Relaxed surfaces of Co2ZnGa4Ge (P2)

Miller indices refer to the conventional cell with roughly a = 6.2 Å, b = 6.3 Å, c = 6.2 Å, beta = 90.3°. A slab's termination, or an adsorbate's site, needn't be the most stable one. Unless it was free, the lattice is the bulk crystal's, which may come from another functional.

A (111) slab with CO added as an adsorbate (CCo8Ga16Ge4OZn4), relaxed in RPBE with the first 16 atoms held:
34
Lattice="4.5206 7.8198 0 -4.5251 7.8198 0 0 0 20.646" pbc="T T F"
Ge 0.022 13.227 5.585
Zn 2.181 11.603 5.802
Ga -2.19 11.529 5.861
Ga -0.069 2.786 6.13
Ga -1.399 6.525 6.831
Ga 1.43 6.609 6.888
Co -0.055 8.475 7.24
Ga 0.057 10.931 7.478
Ga -2.265 9.162 7.688
Zn 2.258 9.163 7.687
Co -1.379 12.965 7.707
Co 1.37 13.017 7.781
Ge -0.077 15.05 7.901
Co 0.044 1.7 8.46
Ga -1.351 3.803 8.617
Ga 1.346 3.876 8.722
Ge 0.045 8.156 9.453
Zn 2.269 6.446 9.57
Ga -2.294 6.455 9.592
Ga -0.066 12.479 9.798
Co -0.054 3.391 10.634
Ga 3.129 9.144 10.573
Ga -3.12 9.235 10.674
Co -1.354 7.773 11.323
Ga 0.048 5.689 11.412
Co 1.339 7.811 11.357
Zn -2.342 11.558 11.692
Ga 2.344 11.552 11.654
Ge -0.023 9.708 11.923
Ga 3.013 6.336 12.208
Co 0.054 12.183 12.226
Ga -3.015 6.408 12.331
C -0.006 12.038 13.983
O -0.042 11.932 15.143

A (111) slab with CO added as an adsorbate (CCo8Ga16Ge4OZn4), relaxed in RPBE with the first 16 atoms held:
34
Lattice="4.5206 7.8198 0 -4.5251 7.8198 0 0 0 20.646" pbc="T T F"
Ga -2.989 6.263 5.894
Ga 2.973 6.179 5.981
Ge -0.043 9.755 6.143
Co 0.061 12.165 6.12
Zn -2.336 11.396 6.462
Ga 2.328 11.411 6.501
Ga 0.049 5.621 6.787
Co 1.293 7.784 6.814
Co -1.31 7.739 6.859
Co -0.059 3.314 7.546
Ga -3.14 9.093 7.63
Ga 3.131 9.032 7.716
Ga -0.066 12.521 8.378
Ga -2.265 6.479 8.594
Zn 2.258 6.474 8.591
Ge 0.068 8.288 8.722
Ga -1.479 3.76 9.418
Ga 1.431 3.844 9.357
Co 0.044 1.672 9.799
Ge -0.065 15.022 10.323
Co -1.354 12.991 10.417
Co 1.344 13.056 10.386
Ga -2.308 9.151 10.683
Zn 2.322 9.193 10.801
Ga 0.07 10.941 10.787
Co -0.039 8.475 11.132
Ga 1.393 6.504 11.18
Ga -1.3 6.357 11.259
Ga -0.086 2.951 12.005
Ga -2.253 11.708 12.321
Zn 2.188 11.744 12.427
Ge -0.004 13.276 12.632
C -0.016 8.637 12.888
O -0.001 8.72 14.05
